Relaxed structures from a DFT study of Ir(CH3C(O)CHC(CH2)O)(acac) adsorbed on Al/Ir-terminated IrAl(110)

They can include metastable forms and reference structures, such as a clean host or a free molecule. Learned potentials proposed many of the starting structures, and made any amorphous part.

A slab (Al56C10H13Ir57O4), relaxed in rev-vdW-DF2 with the first 56 atoms held:
140
Lattice="14.7277 0 0 -4.9092 12.1497 0 0 0 25" pbc="T T F"
Al 3.682 0 6
Al 11.046 0 6
Ir 1.227 0.868 6
Ir 8.591 0.868 6
Al 6.137 1.736 6
Al 13.5 1.736 6
Ir 3.682 2.603 6
Ir 11.046 2.603 6
Al 1.227 3.471 6
Al 8.591 3.471 6
Ir -1.227 4.339 6
Ir 6.137 4.339 6
Al 3.682 5.207 6
Al 11.046 5.207 6
Ir 1.227 6.075 6
Ir 8.591 6.075 6
Al -1.227 6.943 6
Al 6.137 6.943 6
Ir 3.682 7.811 6
Ir 11.046 7.811 6
Al 1.227 8.678 6
Al 8.591 8.678 6
Ir -1.227 9.546 6
Ir 6.137 9.546 6
Al -3.682 10.414 6
Al 3.682 10.414 6
Ir 1.227 11.282 6
Ir 8.591 11.282 6
Al 0 0 8.126
Al 7.364 0 8.126
Ir 4.909 0.868 8.126
Ir 12.273 0.868 8.126
Al 2.455 1.736 8.126
Al 9.819 1.736 8.126
Ir 0 2.603 8.126
Ir 7.364 2.603 8.126
Al 4.909 3.471 8.126
Al 12.273 3.471 8.126
Ir 2.455 4.339 8.126
Ir 9.819 4.339 8.126
Al 0 5.207 8.126
Al 7.364 5.207 8.126
Ir -2.455 6.075 8.126
Ir 4.909 6.075 8.126
Al 2.455 6.943 8.126
Al 9.819 6.943 8.126
Ir 0 7.811 8.126
Ir 7.364 7.811 8.126
Al -2.455 8.678 8.126
Al 4.909 8.678 8.126
Ir 2.455 9.546 8.126
Ir 9.819 9.546 8.126
Al 0 10.414 8.126
Al 7.364 10.414 8.126
Ir -2.455 11.282 8.126
Ir 4.909 11.282 8.126
Ir 8.629 0.828 10.24
Ir 1.206 0.9 10.222
Ir 3.681 2.604 10.191
Ir 11.05 2.576 10.206
Al 8.583 3.458 10.244
Ir -1.231 4.33 10.233
Ir 6.134 4.343 10.185
Ir 1.241 6.083 10.171
Ir 8.59 6.078 10.186
Ir 3.676 7.812 10.188
Ir 11.074 7.778 10.217
Al 1.226 8.684 10.245
Ir -1.225 9.544 10.194
Ir 6.109 9.575 10.227
Ir 1.223 11.281 10.187
Ir 8.582 11.304 10.187
Al 6.135 1.736 10.251
Al 13.517 1.753 10.293
Al 1.237 3.478 10.282
Al 3.698 5.212 10.25
Al 11.045 5.203 10.285
Al -1.222 6.949 10.287
Al 6.138 6.939 10.258
Al 8.599 8.674 10.261
Al -3.681 10.412 10.263
Al 3.675 10.407 10.302
Al -1.234 12.148 10.262
Al 6.123 12.14 10.323
Ir 7.355 2.592 12.247
Ir 9.757 4.325 12.239
Ir 12.342 0.824 12.311
Ir 4.9 0.872 12.265
Ir 2.515 4.37 12.259
Al 0.074 5.272 12.307
Ir 4.914 6.066 12.274
Ir 0.046 7.841 12.269
Ir 7.351 7.8 12.265
Ir 2.403 9.517 12.277
Ir 9.84 9.534 12.265
Ir -2.451 11.28 12.271
Ir 0.052 2.644 12.391
Al 12.15 3.432 12.423
Ir -2.44 6.089 12.377
Al 4.876 8.625 12.418
Al 7.419 10.377 12.389
Al 2.4 12.138 12.384
Al 2.483 1.736 12.459
Al 4.935 3.467 12.521
Al 7.334 5.198 12.507
Al 2.478 6.944 12.549
Al 9.805 6.937 12.474
Al -2.433 8.688 12.502
Al -0.019 10.43 12.531
Ir 4.878 11.259 12.479
Al -4.864 12.125 12.491
Al 9.784 1.773 12.683
C 9.394 0.031 14.507
O 12.037 3.292 14.488
C -1.935 5.511 14.539
O 10.078 1.263 14.558
C -0.292 3.569 14.586
C -1.631 4.106 14.616
H 0.482 4.328 14.746
C 5.141 10.898 14.686
H 7.495 1.053 14.848
Ir 12.113 1.293 14.862
H -1.131 6.167 14.885
H 6.774 8.568 14.945
H 4.433 10.105 14.944
H 11.822 5.746 14.988
C 0.116 2.264 15.058
H 2.533 11.427 15.124
C 8.061 0.182 15.215
H 2.198 2.851 15.212
O 14.041 1.292 15.335
C 6.442 10.66 15.263
H 1.89 1.091 15.414
O 7.339 11.555 15.414
C 1.505 2.101 15.615
C 6.765 9.296 15.783
H 8.279 0.358 16.283
H 7.754 9.297 16.256
H 5.998 8.957 16.496
H 1.449 2.224 16.71

A slab (Al56C10H13Ir57O4), relaxed in rev-vdW-DF2 with the first 56 atoms held:
140
Lattice="14.7277 0 0 -4.9092 12.1497 0 0 0 25" pbc="T T F"
Al 3.682 0 6
Al 11.046 0 6
Ir 1.227 0.868 6
Ir 8.591 0.868 6
Al 6.137 1.736 6
Al 13.5 1.736 6
Ir 3.682 2.603 6
Ir 11.046 2.603 6
Al 1.227 3.471 6
Al 8.591 3.471 6
Ir -1.227 4.339 6
Ir 6.137 4.339 6
Al 3.682 5.207 6
Al 11.046 5.207 6
Ir 1.227 6.075 6
Ir 8.591 6.075 6
Al -1.227 6.943 6
Al 6.137 6.943 6
Ir 3.682 7.811 6
Ir 11.046 7.811 6
Al 1.227 8.678 6
Al 8.591 8.678 6
Ir -1.227 9.546 6
Ir 6.137 9.546 6
Al -3.682 10.414 6
Al 3.682 10.414 6
Ir 1.227 11.282 6
Ir 8.591 11.282 6
Al 0 0 8.126
Al 7.364 0 8.126
Ir 4.909 0.868 8.126
Ir 12.273 0.868 8.126
Al 2.455 1.736 8.126
Al 9.819 1.736 8.126
Ir 0 2.603 8.126
Ir 7.364 2.603 8.126
Al 4.909 3.471 8.126
Al 12.273 3.471 8.126
Ir 2.455 4.339 8.126
Ir 9.819 4.339 8.126
Al 0 5.207 8.126
Al 7.364 5.207 8.126
Ir -2.455 6.075 8.126
Ir 4.909 6.075 8.126
Al 2.455 6.943 8.126
Al 9.819 6.943 8.126
Ir 0 7.811 8.126
Ir 7.364 7.811 8.126
Al -2.455 8.678 8.126
Al 4.909 8.678 8.126
Ir 2.455 9.546 8.126
Ir 9.819 9.546 8.126
Al 0 10.414 8.126
Al 7.364 10.414 8.126
Ir -2.455 11.282 8.126
Ir 4.909 11.282 8.126
Ir 8.613 0.843 10.21
Ir 1.225 0.864 10.192
Al 13.514 1.749 10.242
Ir 3.675 2.596 10.189
Ir 11.041 2.614 10.191
Ir -1.23 4.349 10.19
Ir 6.139 4.33 10.178
Al 3.659 5.185 10.235
Ir 1.222 6.081 10.189
Ir 8.584 6.102 10.193
Ir 3.67 7.84 10.232
Ir 11.048 7.82 10.191
Ir -1.222 9.545 10.197
Ir 1.252 11.241 10.218
Ir 8.579 11.278 10.209
Al 11.048 0.005 10.277
Al 6.132 1.729 10.262
Al 1.221 3.468 10.261
Al 8.59 3.482 10.261
Al 11.048 5.219 10.261
Al -1.232 6.945 10.257
Al 6.137 6.93 10.261
Al 1.223 8.677 10.294
Al 8.597 8.689 10.277
Ir 6.127 9.571 10.286
Al -3.675 10.423 10.255
Al 3.7 10.426 10.343
Al -1.226 12.143 10.256
Ir 12.304 0.932 12.23
Ir 4.871 5.956 12.219
Ir 4.872 0.866 12.267
Ir -0.006 2.614 12.268
Ir 7.338 2.636 12.269
Ir 2.431 4.314 12.272
Ir 9.826 4.376 12.271
Ir -2.449 6.095 12.275
Ir -0.03 7.788 12.274
Ir 7.398 7.752 12.309
Ir 9.861 9.575 12.262
Ir -2.451 11.294 12.274
Al 7.285 0.078 12.428
Al 2.404 6.889 12.407
Al 4.938 8.509 12.382
Ir 2.402 9.588 12.441
Al 0.027 0.031 12.496
Al 2.428 1.735 12.536
Al 9.8 1.853 12.458
Al 4.87 3.415 12.526
Al 12.286 3.521 12.505
Al -0.012 5.19 12.531
Al 7.366 5.196 12.46
Al 9.85 6.959 12.474
Al -2.446 8.694 12.511
Al -0.043 10.418 12.497
Ir 4.852 11.501 12.486
Al 7.45 10.435 12.559
O 4.719 8.456 14.25
C 3.884 9.538 14.424
O 6.925 10.373 14.37
C 5.842 11.261 14.487
C 4.467 10.869 14.554
C 2.506 9.293 14.657
H 12.057 0.805 14.84
Ir 6.738 8.373 14.819
H 2.235 8.283 14.969
H 1.932 10.086 15.139
H 3.812 11.582 15.065
C 11.172 0.321 15.287
H 7.001 3.71 15.289
H 10.365 1.063 15.364
O 6.43 6.507 15.387
O 8.604 8.436 15.428
H 11.342 7.1 15.524
C 7.366 5.742 15.865
C 9.247 7.402 15.878
C 8.697 6.126 16.065
H 10.913 8.727 16.125
C 6.919 4.346 16.191
C 10.689 7.657 16.218
H 6.542 12.128 16.3
H 9.374 5.362 16.45
H 5.864 4.35 16.496
H 7.537 3.896 16.978
H 10.921 7.314 17.236

A slab (Al56C10H13Ir57O4), relaxed in rev-vdW-DF2 with the first 56 atoms held:
140
Lattice="14.7277 0 0 -4.9092 12.1497 0 0 0 25" pbc="T T F"
Al 3.682 0 6
Al 11.046 0 6
Ir 1.227 0.868 6
Ir 8.591 0.868 6
Al 6.137 1.736 6
Al 13.5 1.736 6
Ir 3.682 2.603 6
Ir 11.046 2.603 6
Al 1.227 3.471 6
Al 8.591 3.471 6
Ir -1.227 4.339 6
Ir 6.137 4.339 6
Al 3.682 5.207 6
Al 11.046 5.207 6
Ir 1.227 6.075 6
Ir 8.591 6.075 6
Al -1.227 6.943 6
Al 6.137 6.943 6
Ir 3.682 7.811 6
Ir 11.046 7.811 6
Al 1.227 8.678 6
Al 8.591 8.678 6
Ir -1.227 9.546 6
Ir 6.137 9.546 6
Al -3.682 10.414 6
Al 3.682 10.414 6
Ir 1.227 11.282 6
Ir 8.591 11.282 6
Al 0 0 8.126
Al 7.364 0 8.126
Ir 4.909 0.868 8.126
Ir 12.273 0.868 8.126
Al 2.455 1.736 8.126
Al 9.819 1.736 8.126
Ir 0 2.603 8.126
Ir 7.364 2.603 8.126
Al 4.909 3.471 8.126
Al 12.273 3.471 8.126
Ir 2.455 4.339 8.126
Ir 9.819 4.339 8.126
Al 0 5.207 8.126
Al 7.364 5.207 8.126
Ir -2.455 6.075 8.126
Ir 4.909 6.075 8.126
Al 2.455 6.943 8.126
Al 9.819 6.943 8.126
Ir 0 7.811 8.126
Ir 7.364 7.811 8.126
Al -2.455 8.678 8.126
Al 4.909 8.678 8.126
Ir 2.455 9.546 8.126
Ir 9.819 9.546 8.126
Al 0 10.414 8.126
Al 7.364 10.414 8.126
Ir -2.455 11.282 8.126
Ir 4.909 11.282 8.126
Ir 8.616 0.833 10.22
Ir 1.232 0.866 10.194
Al 13.51 1.74 10.237
Ir 3.68 2.604 10.191
Ir 11.043 2.599 10.186
Ir -1.224 4.339 10.189
Ir 6.137 4.343 10.191
Al 3.674 5.202 10.248
Ir 1.227 6.076 10.194
Ir 8.57 6.1 10.217
Al -1.242 6.936 10.246
Ir 3.657 7.844 10.224
Ir 11.039 7.838 10.177
Ir -1.227 9.544 10.191
Al -3.657 10.434 10.246
Ir 1.24 11.254 10.19
Ir 8.599 11.263 10.221
Al 3.687 0.004 10.251
Al 6.133 1.744 10.26
Al 1.229 3.473 10.265
Al 8.59 3.47 10.252
Al 11.048 5.201 10.259
Al 6.131 6.942 10.302
Al 1.205 8.662 10.261
Al 8.573 8.675 10.315
Ir 6.137 9.549 10.279
Al 3.697 10.413 10.334
Al 6.14 12.144 10.322
Al 7.318 0.043 12.34
Ir 4.901 0.854 12.26
Ir 12.327 0.961 12.263
Ir -0.006 2.611 12.263
Ir 7.384 2.605 12.263
Ir 2.46 4.324 12.271
Ir 9.805 4.326 12.263
Ir 4.876 6 12.266
Ir -2.443 6.072 12.265
Ir -0.047 7.769 12.255
Ir 9.868 9.507 12.326
Ir -2.438 11.294 12.265
Al 9.847 1.741 12.44
Al 9.867 6.88 12.367
Al 4.874 8.546 12.445
Ir 2.368 9.491 12.386
Al -0.036 10.41 12.43
Al 0.054 0.028 12.471
Al 2.451 1.745 12.515
Al 4.911 3.422 12.519
Al 12.277 3.523 12.533
Al 0.005 5.181 12.526
Al 7.349 5.194 12.461
Al 2.422 6.887 12.476
Ir 7.413 7.822 12.463
Al -2.454 8.67 12.498
Ir 4.878 11.233 12.491
Al 7.476 10.59 12.553
C 9.113 9.354 14.334
C 8.647 7.902 14.361
Ir 6.11 9.513 14.351
O 8.004 10.273 14.37
H 9.555 7.263 14.452
C 3.789 11.346 14.471
H 2.916 12.028 14.527
C 1.944 9.609 14.589
C 3.335 9.927 14.601
O 4.21 8.98 14.86
H 1.252 10.407 14.876
H 1.678 8.628 14.989
H 9.091 1.724 15.338
H 8.46 5.396 15.363
C 7.72 7.42 15.39
H -4.321 10.745 15.383
C 4.806 11.809 15.415
H 10.925 9.045 15.488
C 10.05 9.711 15.479
O 6.723 8.09 15.776
O 5.768 11.075 15.762
C 9.594 1.023 16.023
C 7.987 6.105 16.06
H 10.582 1.406 16.306
H 9.511 9.614 16.439
H 7.059 5.684 16.465
H 8.97 0.949 16.931
H 8.695 6.269 16.89

A slab (Al56C10H13Ir57O4), relaxed in rev-vdW-DF2 with the first 56 atoms held:
140
Lattice="14.7277 0 0 -4.9092 12.1497 0 0 0 25" pbc="T T F"
Al 3.682 0 6
Al 11.046 0 6
Ir 1.227 0.868 6
Ir 8.591 0.868 6
Al 6.137 1.736 6
Al 13.5 1.736 6
Ir 3.682 2.603 6
Ir 11.046 2.603 6
Al 1.227 3.471 6
Al 8.591 3.471 6
Ir -1.227 4.339 6
Ir 6.137 4.339 6
Al 3.682 5.207 6
Al 11.046 5.207 6
Ir 1.227 6.075 6
Ir 8.591 6.075 6
Al -1.227 6.943 6
Al 6.137 6.943 6
Ir 3.682 7.811 6
Ir 11.046 7.811 6
Al 1.227 8.678 6
Al 8.591 8.678 6
Ir -1.227 9.546 6
Ir 6.137 9.546 6
Al -3.682 10.414 6
Al 3.682 10.414 6
Ir 1.227 11.282 6
Ir 8.591 11.282 6
Al 0 0 8.126
Al 7.364 0 8.126
Ir 4.909 0.868 8.126
Ir 12.273 0.868 8.126
Al 2.455 1.736 8.126
Al 9.819 1.736 8.126
Ir 0 2.603 8.126
Ir 7.364 2.603 8.126
Al 4.909 3.471 8.126
Al 12.273 3.471 8.126
Ir 2.455 4.339 8.126
Ir 9.819 4.339 8.126
Al 0 5.207 8.126
Al 7.364 5.207 8.126
Ir -2.455 6.075 8.126
Ir 4.909 6.075 8.126
Al 2.455 6.943 8.126
Al 9.819 6.943 8.126
Ir 0 7.811 8.126
Ir 7.364 7.811 8.126
Al -2.455 8.678 8.126
Al 4.909 8.678 8.126
Ir 2.455 9.546 8.126
Ir 9.819 9.546 8.126
Al 0 10.414 8.126
Al 7.364 10.414 8.126
Ir -2.455 11.282 8.126
Ir 4.909 11.282 8.126
Ir 8.618 0.84 10.211
Ir 1.228 0.866 10.192
Al 13.512 1.749 10.248
Ir 3.68 2.598 10.19
Ir 11.043 2.608 10.191
Ir -1.229 4.347 10.192
Ir 6.143 4.329 10.183
Al 3.666 5.191 10.236
Ir 1.225 6.078 10.195
Ir 8.582 6.095 10.201
Ir 3.665 7.834 10.216
Ir 11.048 7.81 10.187
Ir -1.224 9.542 10.195
Ir 1.244 11.251 10.199
Ir 8.583 11.284 10.208
Al 11.052 0.006 10.301
Al 6.14 1.729 10.268
Al 1.227 3.471 10.267
Al 8.595 3.472 10.264
Al 11.046 5.21 10.27
Al -1.233 6.941 10.26
Al 6.132 6.934 10.271
Al 1.211 8.67 10.285
Al 8.593 8.69 10.268
Ir 6.125 9.556 10.258
Al -3.668 10.423 10.252
Al 3.691 10.418 10.32
Al -1.222 12.145 10.256
Ir 4.868 5.976 12.229
Ir 9.873 9.562 12.24
Ir 4.887 0.857 12.266
Ir 12.317 0.945 12.258
Ir 0 2.613 12.269
Ir 7.367 2.625 12.276
Ir 2.454 4.327 12.273
Ir 9.823 4.342 12.279
Ir -2.449 6.085 12.28
Ir -0.03 7.783 12.277
Ir 7.415 7.767 12.309
Ir -2.439 11.294 12.272
Al 7.322 0.061 12.416
Al 4.913 8.524 12.417
Ir 2.423 9.585 12.378
Ir 4.884 11.359 12.417
Al 0.042 0.029 12.492
Al 2.441 1.741 12.526
Al 9.833 1.772 12.497
Al 4.895 3.416 12.511
Al 12.284 3.514 12.525
Al 0.001 5.189 12.521
Al 7.365 5.199 12.466
Al 2.417 6.92 12.452
Al 9.852 6.94 12.47
Al -2.444 8.689 12.508
Al -0.021 10.407 12.493
Al 7.403 10.487 12.48
O 4.875 8.607 14.337
O 7.501 10.454 14.371
C 2.776 9.712 14.541
C 4.212 9.803 14.463
C 5.072 10.947 14.602
Ir 6.867 8.538 14.918
H 2.44 8.791 15.029
H 2.302 10.603 14.966
H 4.615 11.792 15.131
C 6.423 10.576 15.191
H 6.585 3.93 15.39
O 6.324 6.744 15.483
H 11.251 6.99 15.455
O 8.737 8.374 15.531
C 7.147 5.887 16.024
C 9.223 7.29 16.047
C 6.525 4.552 16.303
C 8.498 6.112 16.288
C 10.692 7.35 16.34
H 11.665 0.099 16.468
H 11.001 8.385 16.53
C 6.732 11.146 16.547
H 5.463 4.671 16.551
H 9.055 5.279 16.715
H 7.712 10.803 16.901
H 7.05 4.023 17.107
H 10.961 6.708 17.189
H 5.953 10.874 17.274

A slab (Al56C10H13Ir57O4), relaxed in rev-vdW-DF2 with the first 56 atoms held:
140
Lattice="14.7277 0 0 -4.9092 12.1497 0 0 0 25" pbc="T T F"
Al 3.682 0 6
Al 11.046 0 6
Ir 1.227 0.868 6
Ir 8.591 0.868 6
Al 6.137 1.736 6
Al 13.5 1.736 6
Ir 3.682 2.603 6
Ir 11.046 2.603 6
Al 1.227 3.471 6
Al 8.591 3.471 6
Ir -1.227 4.339 6
Ir 6.137 4.339 6
Al 3.682 5.207 6
Al 11.046 5.207 6
Ir 1.227 6.075 6
Ir 8.591 6.075 6
Al -1.227 6.943 6
Al 6.137 6.943 6
Ir 3.682 7.811 6
Ir 11.046 7.811 6
Al 1.227 8.678 6
Al 8.591 8.678 6
Ir -1.227 9.546 6
Ir 6.137 9.546 6
Al -3.682 10.414 6
Al 3.682 10.414 6
Ir 1.227 11.282 6
Ir 8.591 11.282 6
Al 0 0 8.126
Al 7.364 0 8.126
Ir 4.909 0.868 8.126
Ir 12.273 0.868 8.126
Al 2.455 1.736 8.126
Al 9.819 1.736 8.126
Ir 0 2.603 8.126
Ir 7.364 2.603 8.126
Al 4.909 3.471 8.126
Al 12.273 3.471 8.126
Ir 2.455 4.339 8.126
Ir 9.819 4.339 8.126
Al 0 5.207 8.126
Al 7.364 5.207 8.126
Ir -2.455 6.075 8.126
Ir 4.909 6.075 8.126
Al 2.455 6.943 8.126
Al 9.819 6.943 8.126
Ir 0 7.811 8.126
Ir 7.364 7.811 8.126
Al -2.455 8.678 8.126
Al 4.909 8.678 8.126
Ir 2.455 9.546 8.126
Ir 9.819 9.546 8.126
Al 0 10.414 8.126
Al 7.364 10.414 8.126
Ir -2.455 11.282 8.126
Ir 4.909 11.282 8.126
Ir 1.225 0.874 10.193
Ir 8.601 0.86 10.242
Al 6.127 1.732 10.234
Ir 3.672 2.598 10.193
Ir 11.057 2.591 10.22
Ir -1.227 4.339 10.195
Ir 6.134 4.322 10.193
Ir 1.227 6.073 10.192
Ir 8.612 6.06 10.195
Al 6.134 6.929 10.246
Ir 3.679 7.814 10.194
Ir 11.061 7.806 10.185
Ir -1.223 9.55 10.192
Ir 6.114 9.587 10.247
Al -3.671 10.425 10.238
Ir 1.223 11.273 10.187
Ir 8.566 11.297 10.23
Al 3.679 -0.001 10.258
Al 13.517 1.746 10.271
Al 1.234 3.48 10.255
Al 8.586 3.481 10.271
Al 3.678 5.202 10.26
Al 11.047 5.204 10.256
Al -1.224 6.944 10.266
Al 1.219 8.668 10.255
Al 8.597 8.682 10.25
Al 3.67 10.405 10.284
Al 6.13 12.144 10.338
Ir 7.366 7.77 12.226
Ir 9.9 9.537 12.231
Ir 4.912 0.886 12.251
Ir 0.047 2.636 12.265
Ir 7.318 2.669 12.318
Ir 2.447 4.345 12.274
Ir 9.754 4.359 12.346
Ir 4.897 6.066 12.263
Ir 12.26 6.068 12.265
Ir 0 7.809 12.273
Ir 2.402 9.506 12.275
Ir -2.442 11.285 12.267
Al 0.046 0.011 12.426
Ir 12.315 0.922 12.369
Al 4.886 8.664 12.424
Ir 4.843 11.319 12.429
Al 2.389 12.134 12.371
Al 2.47 1.739 12.517
Al 9.883 1.8 12.477
Al 4.869 3.488 12.489
Al 12.295 3.506 12.456
Al 0.005 5.231 12.518
Al 2.444 6.918 12.527
Al 9.826 6.964 12.47
Al -2.414 8.678 12.521
Al -0.023 10.414 12.524
Al 7.48 10.278 12.614
Al 7.306 5.265 12.762
O 9.685 1.562 14.352
O 7.59 10.546 14.45
C 9.286 0.234 14.493
Ir 8.564 3.259 14.518
C 5.418 11.401 14.536
C 6.869 11.658 14.518
C 12.423 0.781 14.606
O 7.564 4.997 14.723
H 7.184 0.601 14.944
H 13.459 0.722 14.95
H 11.85 1.605 15.03
H 5.172 10.469 15.054
H 5.537 6.694 15.177
H 7.064 7.573 15.195
C 8.038 0.004 15.305
H 2.854 11.09 15.303
C 6.465 6.836 15.759
C 7.197 5.542 15.866
H 8.243 0.332 16.339
O 8.618 2.941 16.51
H 6.225 7.237 16.751
C 7.467 4.965 17.103
C 8.128 3.755 17.382
H 7.117 5.528 17.966
C 8.311 3.313 18.806
H 7.81 2.345 18.957
H 9.382 3.156 19.006
H 7.911 4.04 19.521
